Relaxed surfaces of BiSbSc2O8 (P2/c)

Miller indices refer to the conventional cell with roughly a = 9.7 Å, b = 5.7 Å, c = 5.2 Å, beta = 92.0°. A slab's termination, or an adsorbate's site, needn't be the most stable one. Unless it was free, the lattice is the bulk crystal's, which may come from another functional.

A (100) slab (4 Bi, 32 O, 4 Sb and 8 Sc atoms), relaxed in r2SCAN+rVV10:
48
Lattice="5.2282 0 0 0 5.7069 0 0 0 34.2332" pbc="T T F"
Bi 1.56 1.119 7.412
O 4.818 1.647 8.178
O 1.697 5.147 8.45
O 4.896 3.068 8.559
O 2.249 2.269 8.91
Sc 1.285 3.815 9.823
Sc 3.879 1.959 10.056
O 3.046 3.595 10.98
O 0.411 2.233 11.086
O 0.182 5.171 11.172
O 2.834 0.604 11.255
Sb 1.138 0.922 12.279
Sb 3.764 4.809 12.286
O 4.68 0.592 13.338
O 2.044 5.097 13.304
O 1.896 2.167 13.55
O 4.501 3.535 13.533
Sc 3.642 1.914 14.643
Sc 1.029 3.794 14.633
O 0.094 2.297 15.788
O 2.708 3.416 15.787
O 2.714 0.586 15.978
O 0.102 5.116 15.981
Bi 0.995 1.033 17.115
Bi 3.61 4.674 17.119
O 4.503 0.591 18.252
O 1.891 5.121 18.255
O 1.897 2.291 18.446
O 4.51 3.41 18.445
Sc 3.576 1.912 19.6
Sc 0.963 3.793 19.59
O 0.104 2.172 20.7
O 2.709 3.54 20.683
O 2.561 0.61 20.93
O 5.153 5.115 20.896
Sb 0.841 0.897 21.947
Sb 3.466 4.785 21.955
O 1.77 5.103 22.978
O 4.423 0.536 23.061
O 4.194 3.474 23.147
O 1.559 2.112 23.253
Sc 0.725 3.748 24.178
Sc 3.32 1.892 24.411
O 2.356 3.437 25.324
O 4.937 2.639 25.675
O 2.908 0.56 25.783
O 5.015 4.06 26.055
Bi 3.045 4.588 26.821

A (100) slab (4 Bi, 32 O, 4 Sb and 8 Sc atoms), relaxed in r2SCAN+rVV10 with the first 28 atoms held:
48
Lattice="5.2282 0 0 0 5.7069 0 0 0 34.0385" pbc="T T F"
O 4.996 0.594 11.995
O 2.382 5.113 11.995
O 2.207 2.179 12.207
O 4.821 3.528 12.207
Sc 3.958 1.908 13.305
Sc 1.344 3.799 13.305
O 0.408 2.296 14.454
O 3.022 3.411 14.454
O 3.027 0.588 14.649
O 0.412 5.119 14.649
Bi 1.307 1.034 15.785
Bi 3.921 4.673 15.785
O 4.816 0.588 16.922
O 2.202 5.119 16.922
O 2.206 2.296 17.117
O 4.82 3.411 17.117
Sc 3.884 1.908 18.266
Sc 1.27 3.799 18.266
O 0.407 2.179 19.364
O 3.021 3.528 19.364
O 2.846 0.594 19.575
O 0.232 5.113 19.575
Sb 1.151 0.916 20.619
Sb 3.765 4.791 20.619
O 4.684 0.594 21.662
O 2.07 5.113 21.662
O 1.895 2.179 21.873
O 4.509 3.528 21.873
O 2.64 2.573 7.428
O 0.026 3.134 7.428
Sc 4.126 2.035 8.597
Sc 1.512 3.672 8.597
O 0.716 2.173 9.74
O 3.33 3.534 9.74
O 3.13 0.557 9.858
O 0.516 5.15 9.858
Sb 1.469 0.901 10.951
Sb 4.084 4.806 10.951
Sc 3.655 1.912 22.969
Sc 1.041 3.795 22.969
O 0.06 2.355 24.179
O 2.674 3.351 24.179
O 2.725 0.555 24.251
O 0.111 5.152 24.251
Bi 0.971 0.961 25.437
Bi 3.585 4.745 25.437
O 4.53 0.559 26.596
O 1.916 5.147 26.596

A (101) slab (6 Bi, 48 O, 6 Sb and 12 Sc atoms), relaxed in r2SCAN+rVV10:
72
Lattice="5.7069 0 0 0 11.1415 0 0 0 28.8724" pbc="T T F"
O 2.056 8.301 7.549
O 4.074 5.267 7.641
O 4.989 8.851 7.801
O 2.624 5.405 7.903
Sc 3.689 7.266 7.893
Bi 4.417 3.087 8.7
Sb 0.827 8.744 8.898
O 2.634 1.403 9.524
O 5.316 1.153 9.562
O 0.498 6.984 9.737
O 0.581 3.709 9.762
Sc 1.932 5.384 9.918
O 3.43 6.989 9.884
Sc 3.83 10.922 9.948
O 2.117 9.684 10.002
O 3.436 4.049 10.217
O 5.194 9.29 10.372
Bi 1.121 1.926 10.827
Sb 4.762 7.512 11.171
O 3.457 11.054 11.881
O 0.703 0.169 11.993
O 2.157 5.488 12.002
O 5.103 5.756 12.031
O 5.141 2.493 12.213
Sc 3.797 4.102 12.204
Sc 1.879 9.629 12.166
O 2.271 2.658 12.386
O 0.628 7.932 12.394
O 3.494 8.251 12.408
Bi 4.768 0.705 13.257
Sb 0.953 6.192 13.328
O 0.578 4.453 14.248
O 2.252 9.772 14.196
O 5.123 9.951 14.18
O 3.505 4.222 14.266
Sc 1.919 2.792 14.412
Sc 3.788 8.35 14.46
O 5.129 6.688 14.625
O 2.202 6.92 14.606
O 0.583 1.19 14.692
O 3.455 1.369 14.677
Sb 4.754 4.949 15.544
Bi 0.939 10.437 15.615
O 2.213 2.891 16.464
O 5.079 3.209 16.478
O 3.436 8.483 16.487
Sc 3.827 1.513 16.706
Sc 1.91 7.04 16.669
O 0.566 8.649 16.66
O 0.604 5.385 16.841
O 3.55 5.653 16.871
O 5.004 10.973 16.88
O 2.25 0.088 16.991
Sb 0.945 3.63 17.701
Bi 4.586 9.215 18.045
O 0.513 1.852 18.5
O 2.271 7.093 18.656
Sc 1.877 0.22 18.925
O 3.59 1.457 18.87
O 2.277 4.153 18.989
Sc 3.774 5.757 18.954
O 5.209 4.158 19.135
O 5.125 7.433 19.111
O 3.073 9.738 19.348
O 0.391 9.988 19.311
Sb 4.88 2.397 19.974
Bi 1.29 8.055 20.172
Sc 2.018 3.875 20.979
O 3.083 5.736 20.969
O 0.718 2.291 21.072
O 1.633 5.874 21.232
O 3.651 2.841 21.323

A (21-1) slab (8 Bi, 64 O, 8 Sb and 16 Sc atoms), relaxed in r2SCAN+rVV10:
96
Lattice="7.7396 0 0 0.8869 12.2227 0 0 0 26.5471" pbc="T T F"
O 2.283 4.063 7.435
O 6.621 10.349 7.723
O 3.577 1.444 7.781
O 6.996 4.671 7.836
O 7.787 7.771 7.766
O 3.751 10.741 7.999
O 0.444 1.641 8.367
Sc 6.357 6.48 8.434
Sc 2.089 0.256 8.508
Bi 3.963 3.306 8.491
O 4.793 8.006 8.524
O 4.447 5.355 8.579
Sb 8.185 9.437 8.599
O 1.109 11.271 8.667
Bi 0.734 3.68 8.76
Sc 6.502 0.519 9.008
Sc 3.058 6.856 9
Sb 5.146 9.901 8.95
O 5.658 2.426 9.367
O 2.042 8.653 9.419
O 1.39 5.719 9.552
O 5.677 11.775 9.767
O 2.521 3.078 9.968
O 6.848 9.271 10.032
O 6.486 6.372 10.469
O 2.174 0.22 10.6
O 7.688 3.768 10.764
O 4.265 9.943 10.798
O 7.105 0.778 10.965
O 3.512 6.986 10.953
Sc 6.102 2.584 11.432
O 4.678 4.094 11.489
Bi 0.575 5.718 11.465
Sc 2.619 8.828 11.478
Sb 4.794 11.795 11.527
O 1.241 10.371 11.675
O 4.34 1.439 11.83
O 0.887 7.701 11.9
Sc 2.928 2.958 11.983
Bi 5.04 6.046 11.966
Sb 1.679 12.216 12.032
Sc 7.206 9.213 12.062
O 2.094 4.797 12.462
O 6.213 10.979 12.543
O 1.259 1.865 12.725
O 5.587 8.027 12.665
O 6.833 5.427 12.971
O 3.395 11.612 12.971
O 6.374 2.543 13.576
O 2.936 8.728 13.576
O 7.623 0.067 13.823
O 4.181 6.128 13.882
O 3.555 3.176 14.004
O 7.674 9.358 14.085
Sb 0.35 1.939 14.515
Sc 2.563 4.942 14.485
O 1.142 6.455 14.647
Bi 4.728 8.109 14.581
Sc 6.841 11.197 14.565
O 4.542 0.494 14.717
O 0.788 3.784 14.872
Sb 4.974 2.36 15.02
Sc 7.15 5.327 15.069
Bi 1.454 8.437 15.082
O 5.091 10.061 15.058
Sc 3.667 11.571 15.115
O 1.777 1.154 15.583
O 6.256 7.17 15.594
O 5.504 4.213 15.749
O 2.081 10.388 15.783
O 6.708 1.712 15.948
O 3.283 7.783 16.078
O 2.921 4.884 16.516
O 7.248 11.077 16.58
O 4.092 2.38 16.78
O 0.639 8.436 16.995
O 7.727 5.503 17.128
O 4.111 11.729 17.181
Sc 2.379 1.414 17.539
Sc 6.71 7.3 17.547
Sb 4.622 4.254 17.597
Bi 1.295 10.476 17.788
O 0.92 2.884 17.88
Sb 1.583 4.719 17.948
Sc 6.793 1.677 18.039
O 4.976 6.15 18.023
O 5.322 8.8 17.968
Sc 3.412 7.675 18.114
Bi 5.806 10.849 18.056
O 0.698 0.292 18.18
O 6.017 3.415 18.548
O 2.772 9.485 18.711
O 5.305 0.489 18.767
O 3.147 3.806 18.824
O 1.981 6.384 18.781
O 7.486 10.092 19.112

A (010) slab (4 Bi, 32 O, 4 Sb and 8 Sc atoms), relaxed in r2SCAN+rVV10:
48
Lattice="5.2282 0 0 0.3117 9.6666 0 0 0 25.1979" pbc="T T F"
O 2.841 1.236 7.422
O 5.313 8.43 7.422
O 5.041 3.67 7.607
O 3.113 5.996 7.607
Sc 1.368 2.466 8.062
Sc 1.558 7.2 8.062
Bi 3.921 0 8.607
Sb 4.077 4.833 8.781
O 0.371 1.17 9.179
O 2.414 3.744 9.21
O 0.512 5.922 9.21
O 2.555 8.496 9.179
O 3.005 1.123 10.306
O 5.149 8.543 10.306
O 5.007 3.807 10.357
O 3.147 5.859 10.357
Sb 1.463 4.833 10.706
Bi 1.307 0 10.799
Sc 3.952 2.473 11.625
Sc 4.202 7.193 11.625
O 2.207 3.567 11.949
O 0.719 6.099 11.949
O 0.399 1.329 12.052
O 2.526 8.338 12.052
O 3.014 1.329 13.146
O 5.14 8.338 13.146
O 4.821 3.567 13.249
O 3.333 6.099 13.249
Sc 1.338 2.473 13.573
Sc 1.588 7.193 13.573
Bi 3.921 0 14.398
Sb 4.077 4.833 14.492
O 2.393 3.807 14.841
O 0.533 5.859 14.841
O 0.391 1.123 14.892
O 2.535 8.543 14.892
O 2.985 1.17 16.019
O 5.028 3.744 15.988
O 3.126 5.922 15.988
O 5.169 8.496 16.019
Sb 1.463 4.833 16.417
Bi 1.307 0 16.591
Sc 3.982 2.466 17.136
Sc 4.172 7.2 17.136
O 2.427 3.67 17.591
O 0.498 5.996 17.591
O 0.227 1.236 17.776
O 2.698 8.43 17.776

A (21-1) slab (12 Bi, 96 O, 12 Sb and 24 Sc atoms), relaxed in r2SCAN+rVV10 with the first 48 atoms held:
144
Lattice="7.7396 0 0 0.8869 12.2227 0 0 0 32.6447" pbc="T T F"
O 2.963 8.727 13.548
O 6.369 2.55 13.616
O 7.61 0.071 13.821
O 4.172 6.122 13.895
O 7.676 9.356 14.043
O 3.553 3.163 14.062
Sb 0.363 1.935 14.525
Sc 6.827 11.183 14.526
Sc 2.569 4.934 14.556
O 1.15 6.44 14.624
Bi 4.764 8.095 14.588
O 4.558 0.507 14.73
O 0.792 3.785 14.866
Bi 1.473 8.419 15.008
O 5.087 10.075 14.972
Sc 3.668 11.581 15.04
Sb 4.987 2.357 15.071
Sc 7.149 5.332 15.07
O 1.797 1.129 15.534
O 6.301 7.158 15.553
O 2.065 10.393 15.701
O 5.479 4.221 15.775
O 6.721 1.741 15.98
O 3.274 7.788 16.048
O 7.171 11.086 16.596
O 2.837 4.91 16.665
O 4.079 2.43 16.87
O 0.64 8.481 16.944
O 7.761 5.522 17.111
O 4.144 11.716 17.092
Sc 2.409 1.319 17.575
Sb 4.571 4.294 17.574
Sc 6.777 7.293 17.604
Bi 1.232 10.454 17.637
O 5.358 8.799 17.673
O 1.026 2.866 17.779
O 5 6.144 17.914
O 0.668 0.211 18.02
Sc 6.989 1.717 18.089
Sb 1.455 4.716 18.12
Sc 3.618 7.691 18.119
Bi 5.681 10.779 18.056
O 6.005 3.488 18.583
O 2.769 9.517 18.602
O 5.386 0.529 18.749
O 1.948 6.58 18.824
O 3.189 4.101 19.029
O 7.482 10.147 19.097
O 2.286 4.09 7.47
O 6.607 10.298 7.673
O 3.566 1.459 7.794
O 7.804 7.747 7.765
O 6.997 4.671 7.856
O 3.744 10.741 7.978
O 0.447 1.655 8.374
Sc 2.078 0.256 8.489
Bi 3.959 3.313 8.521
Sc 6.36 6.477 8.454
O 4.784 7.996 8.517
O 4.452 5.356 8.606
Sb 8.183 9.432 8.571
O 1.086 11.276 8.636
Bi 0.735 3.691 8.788
Sb 5.142 9.893 8.918
Sc 6.509 0.549 9.016
Sc 3.047 6.849 8.998
O 5.657 2.439 9.389
O 2.04 8.66 9.406
O 1.383 5.722 9.583
O 5.684 11.774 9.731
O 2.519 3.092 10.001
O 6.847 9.271 10.004
O 6.489 6.372 10.489
O 2.166 0.216 10.576
O 7.686 3.77 10.79
O 4.272 9.945 10.772
O 3.506 6.985 10.95
O 7.099 0.788 10.967
Sc 6.102 2.591 11.466
O 4.675 4.091 11.52
Bi 0.581 5.716 11.501
Sc 2.623 8.836 11.461
Sb 4.795 11.8 11.487
O 1.239 10.376 11.66
O 4.335 1.438 11.827
O 0.89 7.707 11.907
Sc 2.93 2.966 12.018
Bi 5.03 6.049 11.974
Sc 7.194 9.208 12.025
Sb 1.674 12.22 12.023
O 2.103 4.8 12.51
O 6.217 10.991 12.511
O 1.252 1.864 12.717
O 5.586 8.023 12.653
O 3.398 11.613 12.935
O 6.825 5.421 12.984
O 2.733 1.23 19.661
O 7.047 7.26 19.71
O 0.567 4.787 19.928
O 4.859 10.851 19.992
O 7.455 1.851 20.135
O 4.228 7.883 20.134
Sc 6.628 3.685 20.627
Sb 1.031 6.654 20.621
Sc 3.251 9.665 20.619
Bi 4.528 0.602 20.671
O 1.815 11.167 20.738
O 5.223 5.213 20.818
O 1.467 8.497 20.985
Bi 1.237 0.935 21.144
O 4.883 2.56 21.125
Sc 3.456 4.06 21.179
Sb 5.65 7.074 21.157
Sc 7.822 10.038 21.184
O 2.459 5.863 21.678
O 6.939 11.888 21.695
O 1.872 2.881 21.854
O 6.173 8.929 21.872
O 7.393 6.435 22.069
O 3.069 0.279 22.155
O 7.039 3.559 22.644
O 3.598 9.603 22.641
O 4.761 7.1 22.913
O 0.435 0.929 23.062
O 8.405 10.214 23.239
O 3.901 4.212 23.255
Sc 3.049 6.102 23.629
Sc 7.398 12.025 23.647
Sb 5.303 8.981 23.727
Bi 1.083 2.96 23.857
O 5.106 1.295 24.039
O 1.62 7.598 24.009
Bi 5.599 3.338 24.124
Sb 2.262 9.442 24.074
O 5.661 10.878 24.128
Sc 3.198 0.174 24.19
Sc 7.48 6.395 24.155
O 1.371 4.996 24.27
O 6.701 8.133 24.667
O 2.561 1.98 24.789
O 5.993 5.192 24.851
O 2.641 11.126 24.88
O 3.838 8.576 24.972
O 7.272 2.561 25.175
